Relaxed structures from a DFT study of an O vacancy holding one H in amorphous In-Ga-Zn oxide (In:Ga:Zn = 2:3:1)

They can include metastable forms and reference structures, such as a clean host or a free molecule. Learned potentials proposed many of the starting structures, and made any amorphous part.

A periodic cell (Ga36HIn24O101Zn12, charge +1), relaxed in r2SCAN:
174
Lattice="12.983 0 0 0 12.983 0 0 0 12.983" pbc="T T T"
O 0.158 4.199 0.042
Ga 8.883 4.346 0.087
O 2.849 11.648 0.136
In 2.074 9.692 0.212
Ga 4.776 12.132 0.219
Ga 9.786 8.697 0.491
O 5.367 10.005 0.516
O 6.552 12.34 0.65
In 7.617 1.089 0.796
Ga 6.163 6.21 0.808
Ga 11.943 5.266 0.934
Ga 4.864 3.2 0.965
O 12.68 7.005 1.008
Zn 7.245 10.609 0.997
O 0.17 12.553 0.971
Zn 1.701 3.413 1.105
Zn 12.026 11.06 1.12
O 4.156 0.492 1.43
O 8.757 2.998 1.357
O 11.172 9.462 1.468
In 2.101 0.021 1.616
O 11.719 2.427 1.624
O 5.619 4.759 1.737
O 3.15 8.788 1.729
In 2.273 6.85 1.842
O 9.376 0.206 1.944
O 6.279 7.612 1.942
O 9.155 7.844 2.005
Ga 4.943 8.869 1.97
O 0.676 9.745 2.056
Ga 10.111 1.911 2.173
O 1.752 4.887 2.343
Ga 12.351 8.278 2.369
O 1.481 1.867 2.488
O 4.212 2.843 2.664
O 11.662 5.247 2.746
O 6.806 1.642 2.754
O 7.866 10.648 2.898
Ga 5.082 1.082 2.95
Ga 12.687 2.051 3.101
O 3.711 6.623 3.329
Ga 9.193 11.977 3.316
O 8.316 5.353 3.361
O 0.755 7.272 3.419
Ga 9.462 9.054 3.393
O 2.454 11.874 3.421
In 7.777 3.358 3.464
Ga 0.404 5.252 3.505
Zn 7.176 6.93 3.538
In 4.603 4.767 3.639
Ga 1.474 10.322 3.598
O 5.222 9.362 3.736
O 5.37 12.184 3.745
In 10.119 6.213 3.808
O 9.659 2.487 3.874
O 11.158 8.096 3.902
O 10.309 10.625 3.878
O 11.765 0.794 4.098
Ga 6.409 10.729 4.051
Zn 2.442 2.4 4.201
O 0.116 3.471 4.237
O 4.059 1.162 4.592
O 8.375 8.104 4.638
Ga 3.772 12.293 4.674
O 2.278 9.158 4.848
O 6.193 3.82 4.852
O 5.814 6.439 4.945
In 4.17 7.908 4.92
O 0.229 10.953 4.857
O 8.834 12.841 4.898
Ga 10.066 1.248 5.239
O 3.334 3.903 5.153
Ga 1.124 7.519 5.266
Zn 11.54 9.967 5.306
O 0.631 5.641 5.4
O 10.708 5.09 5.493
In 12.974 12.974 5.642
O 1.431 1.498 5.712
Ga 12.418 4.28 5.758
O 7.034 10.628 5.779
In 5.26 2.252 6.027
O 2.673 6.949 6.242
In 7.151 8.415 6.326
O 3.414 11.67 6.349
Ga 7.703 12.269 6.301
O 9.008 2.366 6.39
Ga 2.733 5.091 6.41
Ga 6.253 5.205 6.375
O 0.023 8.569 6.359
O 11.18 0.583 6.641
O 6.568 0.721 6.577
Ga 9.937 3.894 6.693
O 5.068 8.602 6.736
In 1.598 10.247 6.652
O 10.657 10.586 6.994
O 11.718 3.326 7.094
O 7.318 6.495 7.232
Ga 1.909 2.231 7.348
O 4.456 5.387 7.305
O 0.47 11.797 7.348
O 6.319 3.486 7.442
O 3.724 1.689 7.451
O 1.712 4.105 7.609
O 8.73 12.546 7.824
Ga 3.83 12.861 7.832
Ga 12.298 7.842 7.938
Zn 4.602 10.196 7.903
Ga 10.586 12.264 7.852
H 12.871 6.322 7.975
O 10.469 7.826 7.994
In 7.884 1.621 8.06
O 9.28 4.669 8.119
O 8.026 9.127 8.14
O 2.773 9.346 8.13
Zn 9.02 6.533 8.236
Ga 9.822 9.537 8.238
In 4.052 7.379 8.273
O 5.312 11.919 8.414
O 0.828 1.465 8.604
In 11.751 2.01 8.716
In 5.049 4.135 8.994
Ga 0.736 12.592 8.994
O 2.639 12.356 9.088
O 12.809 9.104 9.167
O 11.685 12.886 9.228
O 9.659 2.032 9.313
In 0.689 5.204 9.395
O 5.249 9.038 9.432
O 2.289 6.956 9.59
Ga 7.073 9.415 9.669
O 6.788 1.131 9.792
Zn 8.803 4.075 9.825
O 10.079 10.412 9.826
O 4.915 6.123 9.863
O 12.394 3.633 9.959
In 1.761 8.978 9.959
Ga 6.061 12.447 10.041
O 6.817 4.186 10.204
O 4.304 2.697 10.305
O 9.049 6.164 10.27
O 7.266 11.087 10.439
O 2.151 4.47 10.679
O 12.336 6.373 10.707
O 0.806 11.744 10.697
In 6.923 6.202 10.863
In 11.79 9.814 10.92
Zn 2.903 11.776 10.939
Ga 9.742 1.698 11.149
Zn 6.176 2.456 11.059
O 7.121 8.271 11.124
Ga 2.796 2.851 11.311
In 3.337 6.043 11.342
Ga 10.562 6.473 11.267
O 3.218 9.643 11.333
O 4.744 12.375 11.348
In 9.134 11.437 11.476
Ga 12.792 3.045 11.65
O 9.063 3.33 11.582
O 11.529 1.66 11.653
In 5.145 8.887 11.667
O 1.298 1.859 11.825
O 0.573 9.131 11.842
O 10.605 8.214 11.89
O 8.777 0.433 12.011
In 12.713 12.98 11.957
Zn 0.314 7.182 12.158
O 11.235 11.423 12.18
O 5.049 6.844 12.425
O 2.179 7.021 12.74
O 7.586 5.617 12.816
O 6.145 2.378 12.944
O 10.418 5.42 12.884
O 3.336 3.562 12.973
O 8.707 10.076 12.963

A periodic cell (Ga36HIn24O101Zn12, charge +1), relaxed in HSE06:
174
Lattice="12.983 0 0 0 12.983 0 0 0 12.983" pbc="T T T"
O 0.145 4.167 0.048
Ga 8.878 4.337 0.088
O 2.865 11.646 0.149
In 2.085 9.704 0.21
Ga 4.774 12.151 0.213
Ga 9.776 8.727 0.491
O 5.376 9.983 0.518
O 6.546 12.343 0.625
In 7.612 1.08 0.792
Ga 6.15 6.199 0.81
Ga 11.942 5.255 0.919
O 0.2 12.539 0.945
Ga 4.865 3.185 0.967
O 12.658 6.992 0.997
Zn 7.243 10.614 0.994
Zn 1.708 3.416 1.109
Zn 12.047 11.046 1.105
O 4.152 0.49 1.439
O 8.755 2.986 1.356
O 11.176 9.457 1.471
In 2.106 0.019 1.623
O 11.699 2.389 1.641
O 5.603 4.749 1.732
O 3.151 8.773 1.7
In 2.275 6.849 1.846
O 9.357 0.192 1.964
O 6.245 7.581 1.957
O 9.095 7.886 1.97
Ga 4.938 8.859 1.97
O 0.675 9.741 2.057
Ga 10.093 1.889 2.191
O 1.734 4.9 2.334
Ga 12.34 8.258 2.356
O 1.478 1.859 2.487
O 6.797 1.642 2.734
O 4.212 2.842 2.667
O 11.671 5.215 2.728
O 7.823 10.672 2.9
Ga 5.08 1.082 2.956
Ga 12.689 2.051 3.104
O 3.705 6.617 3.324
Ga 9.167 11.948 3.322
O 8.319 5.341 3.355
O 0.749 7.278 3.407
Ga 9.461 8.998 3.403
O 2.44 11.882 3.426
In 7.765 3.349 3.452
Ga 0.4 5.251 3.505
Zn 7.176 6.923 3.546
In 4.607 4.767 3.64
Ga 1.454 10.334 3.601
O 5.2 9.354 3.737
In 10.135 6.133 3.803
O 5.352 12.182 3.754
O 9.624 2.466 3.885
O 11.118 8.01 3.852
O 10.272 10.581 3.891
O 11.771 0.809 4.116
Ga 6.382 10.721 4.057
Zn 2.46 2.409 4.199
O 0.119 3.47 4.237
O 4.08 1.172 4.604
O 8.325 8.125 4.643
Ga 3.759 12.308 4.673
O 6.196 3.796 4.834
O 2.257 9.172 4.846
O 5.784 6.403 4.932
In 4.159 7.894 4.915
O 0.216 10.982 4.851
O 8.847 12.817 4.906
O 3.33 3.936 5.146
Ga 10.066 1.233 5.242
Ga 1.101 7.523 5.255
Zn 11.524 10.05 5.332
O 0.569 5.662 5.387
O 10.691 5.035 5.49
In 0.006 0.015 5.651
O 1.444 1.504 5.708
Ga 12.414 4.265 5.755
O 7.011 10.638 5.785
In 5.293 2.248 6.039
O 2.651 6.95 6.204
In 7.147 8.432 6.341
O 3.412 11.678 6.344
Ga 7.707 12.264 6.3
O 9.03 2.336 6.428
Ga 2.75 5.106 6.421
Ga 6.238 5.221 6.372
O 0.017 8.581 6.357
O 11.186 0.563 6.63
O 6.604 0.736 6.599
In 1.602 10.249 6.643
Ga 9.945 3.866 6.724
O 5.064 8.59 6.728
O 10.664 10.584 7.029
O 11.731 3.315 7.104
O 7.331 6.506 7.2
Ga 1.925 2.245 7.337
O 4.438 5.439 7.33
O 0.49 11.799 7.337
O 3.733 1.687 7.432
O 6.281 3.546 7.42
O 1.717 4.115 7.6
O 8.747 12.517 7.823
Ga 3.829 12.866 7.822
Ga 12.303 7.863 7.939
Zn 4.594 10.203 7.894
Ga 10.607 12.266 7.856
H 12.908 6.345 7.994
O 10.478 7.832 8.008
In 7.939 1.556 8.091
O 9.306 4.671 8.135
O 2.764 9.355 8.126
Zn 9.022 6.531 8.23
O 8.025 9.13 8.151
In 4.064 7.403 8.292
Ga 9.819 9.534 8.26
O 5.308 11.929 8.41
O 0.838 1.465 8.575
In 11.775 2.014 8.729
In 5.065 4.179 8.996
Ga 0.753 12.6 8.982
O 2.648 12.365 9.078
O 12.815 9.099 9.192
O 11.707 12.896 9.216
O 9.685 2.017 9.325
In 0.685 5.211 9.408
O 5.245 9.054 9.43
O 2.313 6.987 9.597
Ga 7.065 9.428 9.673
O 6.798 1.129 9.794
Zn 8.801 4.09 9.836
O 10.086 10.405 9.843
O 4.931 6.146 9.874
O 12.419 3.629 9.959
In 1.768 8.993 9.96
Ga 6.058 12.448 10.037
O 6.821 4.207 10.206
O 4.309 2.747 10.287
O 9.045 6.178 10.279
O 7.277 11.101 10.423
O 2.161 4.503 10.68
O 12.331 6.365 10.724
O 0.831 11.775 10.691
In 6.929 6.211 10.881
In 11.783 9.786 10.934
Zn 2.907 11.797 10.936
Zn 6.167 2.47 11.049
O 7.1 8.278 11.116
Ga 9.763 1.703 11.162
Ga 2.806 2.879 11.301
In 3.34 6.073 11.332
Ga 10.558 6.474 11.28
O 3.223 9.637 11.336
O 4.744 12.388 11.343
In 9.144 11.446 11.468
O 11.553 1.646 11.641
Ga 12.814 3.03 11.644
O 9.078 3.329 11.583
In 5.142 8.884 11.675
O 1.321 1.867 11.784
O 0.587 9.141 11.846
O 10.599 8.214 11.898
O 8.805 0.433 12.018
In 12.718 12.966 11.95
Zn 0.325 7.19 12.164
O 11.255 11.409 12.167
O 5.05 6.847 12.422
O 2.181 6.992 12.749
O 7.571 5.599 12.821
O 6.142 2.366 12.939
O 10.409 5.412 12.885
O 3.339 3.534 12.977
O 8.713 10.108 12.951

A periodic cell (Ga36HIn24O101Zn12, net moment 1 μB), relaxed in r2SCAN:
174
Lattice="12.983 0 0 0 12.983 0 0 0 12.983" pbc="T T T"
O 0.071 4.303 0.043
O 10.321 5.643 0.029
O 8.712 10.181 0.022
Ga 8.886 4.446 0.147
O 2.898 11.668 0.076
Ga 4.843 12.084 0.18
In 2.106 9.718 0.279
O 6.659 12.306 0.445
Ga 9.938 9.003 0.631
O 5.314 10.045 0.58
In 7.597 1.109 0.752
Ga 6.179 6.286 0.759
Ga 4.878 3.297 0.887
O 0.332 12.717 0.913
Ga 11.888 5.398 0.978
Zn 7.213 10.576 1.047
Zn 1.705 3.578 1.056
O 12.538 7.144 1.216
O 8.852 2.977 1.31
O 4.315 0.422 1.425
O 11.751 2.244 1.446
In 2.273 12.938 1.62
O 5.617 4.832 1.654
O 11.2 9.852 1.708
O 6.368 7.732 1.824
O 9.375 0.148 1.942
Ga 4.902 8.827 2.015
O 3.081 8.931 1.985
O 0.714 9.973 1.991
Zn 12.238 11.492 1.962
Ga 10.169 1.821 2.114
In 2.12 6.876 2.079
O 9.29 7.998 2.052
O 1.712 1.901 2.203
O 1.381 4.947 2.455
Ga 12.308 8.525 2.485
O 4.287 2.863 2.578
Ga 12.9 1.633 2.708
O 6.896 1.66 2.687
O 11.363 5.07 2.735
O 8.213 5.452 2.741
Ga 5.175 1.113 2.921
O 7.841 10.598 2.939
O 3.838 6.593 3.225
In 7.962 3.442 3.323
Ga 9.112 11.98 3.34
O 12.291 0.019 3.363
Zn 7.093 6.993 3.447
O 2.463 11.827 3.447
O 0.831 7.851 3.515
Ga 9.395 9.151 3.506
Ga 1.742 10.042 3.54
Ga 12.943 4.563 3.565
In 4.785 4.745 3.609
In 9.881 6.306 3.662
O 5.359 9.16 3.791
O 5.384 12.118 3.761
O 9.779 2.377 3.851
O 11.107 8.12 4.021
Zn 2.433 2.358 4.086
O 0.185 2.872 4.111
Ga 6.363 10.647 4.099
O 10.189 10.696 4.11
O 4.154 1.175 4.52
O 8.322 8.056 4.632
O 6.41 3.722 4.677
Ga 3.767 12.316 4.682
O 0.303 10.601 4.78
O 8.5 12.897 4.818
O 5.936 6.309 4.935
In 4.126 7.791 4.965
O 2.675 9.321 4.961
O 3.582 3.791 5.119
O 12.83 5.568 5.151
Ga 0.769 7.222 5.226
Ga 9.741 1.229 5.285
O 8.966 4.971 5.32
Zn 11.566 9.798 5.338
In 0.059 12.701 5.292
O 1.638 1.076 5.492
O 2.422 6.637 5.803
O 6.945 10.574 5.853
In 5.288 2.337 5.969
Ga 7.015 5.109 6.04
O 11.142 0.335 6.061
Ga 2.893 4.955 6.348
Ga 7.532 12.259 6.313
In 7.143 8.361 6.384
O 3.558 11.665 6.384
O 8.912 2.321 6.514
O 0.094 8.404 6.472
Ga 9.804 3.922 6.593
Ga 12.823 4.459 6.648
In 1.646 10.155 6.594
O 6.486 0.756 6.695
O 11.548 3.192 6.773
O 5.054 8.446 6.783
O 1.547 3.828 6.981
O 10.711 10.505 6.991
Ga 1.905 1.967 7.072
O 6.302 3.736 7.246
O 0.523 11.774 7.195
O 7.449 6.48 7.296
O 3.736 1.691 7.387
Ga 10.641 12.275 7.54
O 3.968 5.501 7.688
O 8.775 12.535 7.685
H 12.697 5.64 7.759
Zn 4.628 10.198 7.771
Ga 3.891 12.872 7.825
O 10.585 7.862 8.073
O 2.805 9.323 8.144
In 7.915 1.496 8.169
O 9.768 4.756 8.171
Zn 9.163 6.559 8.223
Ga 12.414 7.925 8.151
O 8.063 9.138 8.158
Ga 9.866 9.557 8.302
O 0.782 1.505 8.425
O 5.343 11.902 8.434
In 4.082 7.457 8.517
In 11.743 2.159 8.725
Ga 0.686 12.628 8.841
O 11.65 0.009 8.893
In 5.166 4.317 8.916
O 2.617 12.43 9.05
O 12.842 9.373 9.2
O 9.647 2.111 9.336
O 5.292 9.123 9.431
In 0.591 5.65 9.629
Ga 7.126 9.462 9.692
O 6.768 1.131 9.838
Zn 8.975 4.158 9.782
O 12.485 3.821 9.859
O 2.325 7.155 9.859
O 10.015 10.378 9.907
O 5.002 6.184 10.046
In 1.778 9.185 10.008
O 6.981 4.2 10.052
Ga 6.031 12.446 10.067
O 4.356 2.911 10.259
O 9.107 6.31 10.272
O 7.281 11.138 10.458
O 0.724 11.875 10.604
O 2.098 4.657 10.675
In 7.022 6.244 10.774
Zn 2.844 11.916 10.935
Zn 6.193 2.568 11
O 12.26 6.518 10.988
In 11.822 10.056 10.966
Ga 9.802 1.836 11.191
Ga 2.83 3.045 11.23
O 7.127 8.317 11.154
O 4.707 12.436 11.329
O 11.649 1.753 11.367
Ga 10.47 6.7 11.428
O 3.253 9.699 11.389
In 9.107 11.552 11.515
Ga 12.858 3.196 11.56
O 9.277 3.526 11.597
In 3.295 6.125 11.57
O 1.366 2.05 11.75
In 5.167 8.946 11.681
O 0.59 9.293 11.871
In 12.709 0.08 12.001
O 8.81 0.592 12.019
O 10.721 8.419 12.057
O 11.151 11.665 12.08
Zn 0.215 7.449 12.385
O 4.901 7.031 12.597
O 7.504 5.59 12.707
O 6.149 2.443 12.882
O 3.36 3.833 12.91
O 2.081 7.14 12.981

A periodic cell (Ga36HIn24O101Zn12, net moment 1 μB), relaxed in HSE06:
174
Lattice="12.983 0 0 0 12.983 0 0 0 12.983" pbc="T T T"
O 10.317 5.607 0.024
O 2.077 7.086 0.005
O 8.725 10.203 0.029
O 0.052 4.279 0.05
Ga 8.873 4.432 0.133
O 2.902 11.671 0.087
Ga 4.83 12.096 0.179
In 2.097 9.742 0.283
O 6.638 12.321 0.453
Ga 9.932 9.012 0.647
O 5.323 10.041 0.565
In 7.595 1.108 0.732
Ga 6.159 6.275 0.755
Ga 4.879 3.285 0.891
O 0.34 12.679 0.885
Ga 11.88 5.381 0.984
Zn 7.214 10.596 1.036
Zn 1.705 3.581 1.053
O 12.501 7.133 1.203
O 8.848 2.973 1.305
O 4.295 0.423 1.432
O 11.745 2.242 1.502
In 2.258 12.944 1.619
O 5.623 4.819 1.657
O 11.222 9.834 1.707
O 6.341 7.71 1.826
O 3.088 8.899 1.936
O 9.368 0.151 1.957
Ga 4.902 8.835 1.996
O 0.728 9.962 2.006
Zn 12.259 11.483 1.978
Ga 10.155 1.818 2.128
In 2.137 6.874 2.082
O 9.268 8.012 2.054
O 1.703 1.897 2.212
O 1.375 4.958 2.444
Ga 12.301 8.495 2.484
O 4.294 2.865 2.584
O 6.889 1.66 2.657
O 11.372 5.08 2.749
Ga 12.904 1.66 2.757
O 8.232 5.444 2.775
Ga 5.177 1.107 2.916
O 7.818 10.611 2.938
O 3.833 6.577 3.235
In 7.944 3.431 3.297
Ga 9.09 11.975 3.341
O 12.343 0.02 3.373
Zn 7.105 6.992 3.441
O 2.47 11.832 3.444
O 0.813 7.816 3.504
Ga 9.38 9.135 3.515
Ga 12.957 4.59 3.57
In 4.802 4.745 3.612
Ga 1.722 10.071 3.559
In 9.89 6.28 3.694
O 5.329 9.178 3.774
O 5.379 12.126 3.763
O 9.745 2.376 3.859
O 11.085 8.1 4.02
Zn 2.473 2.364 4.076
O 0.199 2.906 4.134
Ga 6.346 10.65 4.096
O 10.171 10.684 4.093
O 4.183 1.184 4.529
O 8.292 8.078 4.641
O 6.431 3.718 4.671
Ga 3.766 12.334 4.679
O 0.293 10.609 4.792
O 8.505 12.895 4.823
O 5.934 6.302 4.921
In 4.123 7.796 4.948
O 2.641 9.303 4.957
O 3.612 3.805 5.12
O 12.838 5.578 5.162
Ga 0.786 7.228 5.228
Ga 9.729 1.235 5.295
Zn 11.549 9.811 5.327
In 0.072 12.708 5.304
O 8.994 4.997 5.356
O 1.652 1.071 5.477
O 2.437 6.634 5.784
O 6.93 10.589 5.846
O 11.143 0.331 6.04
In 5.314 2.35 5.976
Ga 7.02 5.13 6.029
Ga 2.913 4.963 6.344
Ga 7.53 12.265 6.309
In 7.131 8.373 6.391
O 3.567 11.666 6.371
O 8.932 2.317 6.549
O 0.112 8.396 6.485
Ga 9.807 3.925 6.616
Ga 12.851 4.44 6.629
In 1.639 10.145 6.598
O 6.519 0.778 6.708
O 11.552 3.207 6.79
O 5.044 8.444 6.77
O 1.571 3.818 6.945
O 10.719 10.507 6.997
Ga 1.928 1.966 7.051
O 6.264 3.795 7.223
O 0.538 11.772 7.191
O 7.461 6.502 7.278
O 3.752 1.686 7.364
Ga 10.661 12.278 7.526
O 3.937 5.523 7.712
O 8.792 12.519 7.672
H 12.748 5.605 7.773
Zn 4.615 10.205 7.769
Ga 3.902 12.876 7.806
O 10.58 7.871 8.064
In 7.959 1.45 8.194
O 9.764 4.751 8.193
Zn 9.166 6.554 8.228
Ga 12.407 7.929 8.155
O 8.049 9.159 8.15
O 2.79 9.336 8.152
Ga 9.853 9.559 8.291
O 0.785 1.512 8.387
O 5.347 11.912 8.43
In 4.071 7.476 8.514
In 11.758 2.165 8.714
Ga 0.706 12.645 8.829
O 11.667 0.026 8.87
In 5.169 4.357 8.91
O 2.631 12.455 9.027
O 12.838 9.355 9.228
O 9.672 2.093 9.349
O 5.28 9.137 9.425
In 0.568 5.634 9.648
Ga 7.111 9.475 9.685
O 6.779 1.13 9.839
Zn 8.958 4.156 9.794
O 12.488 3.793 9.882
O 2.325 7.171 9.856
O 10.003 10.347 9.908
O 6.968 4.227 10.05
O 5.012 6.217 10.031
In 1.774 9.185 10.021
Ga 6.027 12.451 10.065
O 4.354 2.954 10.239
O 9.095 6.311 10.287
O 7.284 11.149 10.446
O 0.767 11.918 10.595
O 2.1 4.684 10.68
In 7.017 6.257 10.787
Zn 2.837 11.967 10.927
Zn 6.178 2.583 10.983
O 12.25 6.522 10.995
In 11.784 9.972 10.98
O 7.102 8.328 11.139
Ga 9.816 1.822 11.198
Ga 2.837 3.074 11.226
O 4.705 12.438 11.326
O 11.653 1.725 11.424
Ga 10.463 6.681 11.443
O 3.243 9.678 11.404
In 3.289 6.156 11.545
In 9.111 11.538 11.5
Ga 12.866 3.161 11.577
O 9.25 3.496 11.597
O 1.393 2.061 11.732
In 5.154 8.942 11.678
O 0.588 9.289 11.883
In 12.689 0.027 11.992
O 8.828 0.569 12.02
O 11.155 11.618 12.038
O 10.685 8.4 12.07
Zn 0.232 7.432 12.396
O 4.905 7.02 12.573
O 7.496 5.589 12.711
O 6.147 2.44 12.873
O 3.367 3.811 12.917

A periodic cell (Ga36HIn24O101Zn12, charge -1), relaxed in r2SCAN:
174
Lattice="12.983 0 0 0 12.983 0 0 0 12.983" pbc="T T T"
O 2.103 7.211 0.026
O 8.741 10.179 0.022
O 0.047 4.244 0.065
O 10.27 5.692 0.085
O 2.917 11.673 0.095
Ga 8.882 4.447 0.177
Ga 4.866 12.076 0.198
In 2.139 9.709 0.282
O 6.681 12.294 0.464
Ga 9.983 9.003 0.607
O 5.332 10.036 0.577
In 7.588 1.112 0.771
Ga 6.181 6.296 0.76
Ga 4.871 3.322 0.888
Ga 11.892 5.417 0.921
O 0.362 12.738 0.919
Zn 1.708 3.561 1.019
Zn 7.235 10.555 1.043
O 12.559 7.147 1.238
O 8.841 2.972 1.332
O 11.721 2.144 1.376
O 4.343 0.405 1.455
In 2.305 12.921 1.646
O 5.578 4.862 1.661
O 11.223 9.853 1.706
O 6.39 7.733 1.832
Zn 12.263 11.489 1.946
O 9.356 0.127 1.955
O 9.319 7.997 2.032
Ga 4.921 8.826 2.024
O 3.105 8.961 2.012
O 0.739 9.989 1.991
Ga 10.155 1.798 2.115
In 2.131 6.893 2.093
O 1.73 1.891 2.166
O 1.439 4.941 2.417
Ga 12.329 8.535 2.492
Ga 12.907 1.582 2.624
O 4.278 2.873 2.574
O 6.895 1.671 2.707
O 11.378 5.038 2.681
O 8.204 5.445 2.717
Ga 5.171 1.141 2.942
O 7.841 10.577 2.944
O 3.845 6.614 3.241
In 7.974 3.444 3.373
Ga 9.111 11.956 3.35
O 12.314 12.974 3.352
Ga 12.978 4.542 3.488
Zn 7.086 6.98 3.467
O 0.863 7.895 3.528
Ga 9.402 9.135 3.502
O 2.463 11.836 3.481
In 4.751 4.747 3.628
In 9.903 6.297 3.57
Ga 1.756 10.034 3.556
O 5.378 9.15 3.802
O 5.399 12.123 3.809
O 9.789 2.351 3.853
O 0.179 2.841 4.015
O 11.119 8.096 4.008
Zn 2.376 2.364 4.09
Ga 6.37 10.64 4.115
O 10.194 10.673 4.116
O 4.126 1.185 4.523
O 8.327 8.051 4.627
O 6.371 3.713 4.677
Ga 3.777 12.317 4.711
O 0.301 10.583 4.79
O 8.478 12.879 4.814
O 5.933 6.296 4.943
In 4.133 7.802 4.99
O 2.714 9.364 4.985
O 3.522 3.805 5.145
O 12.915 5.534 5.051
Ga 0.76 7.209 5.224
Ga 9.741 1.197 5.284
O 8.936 4.902 5.269
In 0.064 12.692 5.291
Zn 11.574 9.761 5.368
O 1.594 1.121 5.516
O 2.428 6.666 5.807
O 6.946 10.57 5.874
O 11.119 0.257 6.029
In 5.245 2.35 5.985
Ga 7.021 5.105 6.042
Ga 7.505 12.273 6.316
Ga 2.823 4.975 6.383
In 7.186 8.373 6.409
O 3.565 11.697 6.417
O 8.86 2.277 6.485
O 0.077 8.376 6.48
Ga 9.78 3.865 6.559
Ga 12.67 4.485 6.596
In 1.6 10.111 6.614
O 6.443 0.757 6.705
O 11.499 3.073 6.687
O 5.09 8.445 6.798
O 1.421 3.897 7
O 10.7 10.476 6.996
Ga 1.85 2.029 7.086
O 6.301 3.737 7.246
O 0.544 11.783 7.196
O 7.499 6.48 7.277
O 3.686 1.725 7.403
H 11.972 5.571 7.435
Ga 10.608 12.245 7.538
O 3.943 5.496 7.705
O 8.749 12.54 7.684
Zn 4.625 10.219 7.755
Ga 3.862 12.903 7.856
O 9.646 4.679 8.138
O 2.826 9.338 8.129
In 7.893 1.504 8.173
Zn 9.236 6.532 8.209
O 10.672 7.816 8.153
Ga 12.544 7.759 8.215
O 8.134 9.112 8.187
Ga 9.958 9.498 8.346
O 0.764 1.515 8.446
In 4.137 7.463 8.538
O 5.315 11.922 8.464
In 11.716 2.163 8.702
Ga 0.669 12.637 8.845
O 11.631 0.009 8.863
In 5.185 4.332 8.917
O 2.6 12.46 9.1
O 12.885 9.347 9.178
O 9.626 2.095 9.35
O 5.336 9.153 9.426
In 0.547 5.74 9.57
Ga 7.172 9.466 9.7
O 6.758 1.135 9.847
O 12.465 3.851 9.785
Zn 8.971 4.128 9.804
O 10.072 10.423 9.902
O 5.084 6.178 10.037
O 2.543 7.258 9.967
In 1.816 9.197 10.001
O 6.991 4.166 10.071
Ga 6.046 12.442 10.08
O 4.34 2.937 10.248
O 9.146 6.289 10.274
O 7.317 11.149 10.458
O 0.662 11.879 10.606
O 2.038 4.717 10.69
In 7.07 6.237 10.768
In 11.909 10.157 10.922
Zn 6.167 2.564 11.01
Zn 2.88 11.9 10.951
Ga 9.812 1.841 11.206
Ga 2.805 3.099 11.195
O 12.277 6.338 11.191
O 7.148 8.318 11.162
O 11.663 1.784 11.313
Ga 10.493 6.7 11.449
O 3.283 9.789 11.377
O 4.737 12.458 11.356
Ga 12.858 3.265 11.489
In 9.142 11.562 11.527
O 9.322 3.54 11.628
In 3.299 6.13 11.604
O 1.354 2.092 11.718
In 5.17 8.947 11.655
O 0.619 9.314 11.87
In 12.722 0.148 12.021
O 8.817 0.602 12.039
O 10.767 8.439 12.026
O 11.175 11.703 12.107
Zn 0.22 7.491 12.394
O 4.904 7.053 12.605
O 7.483 5.564 12.707
O 6.135 2.443 12.894
O 3.367 3.866 12.885
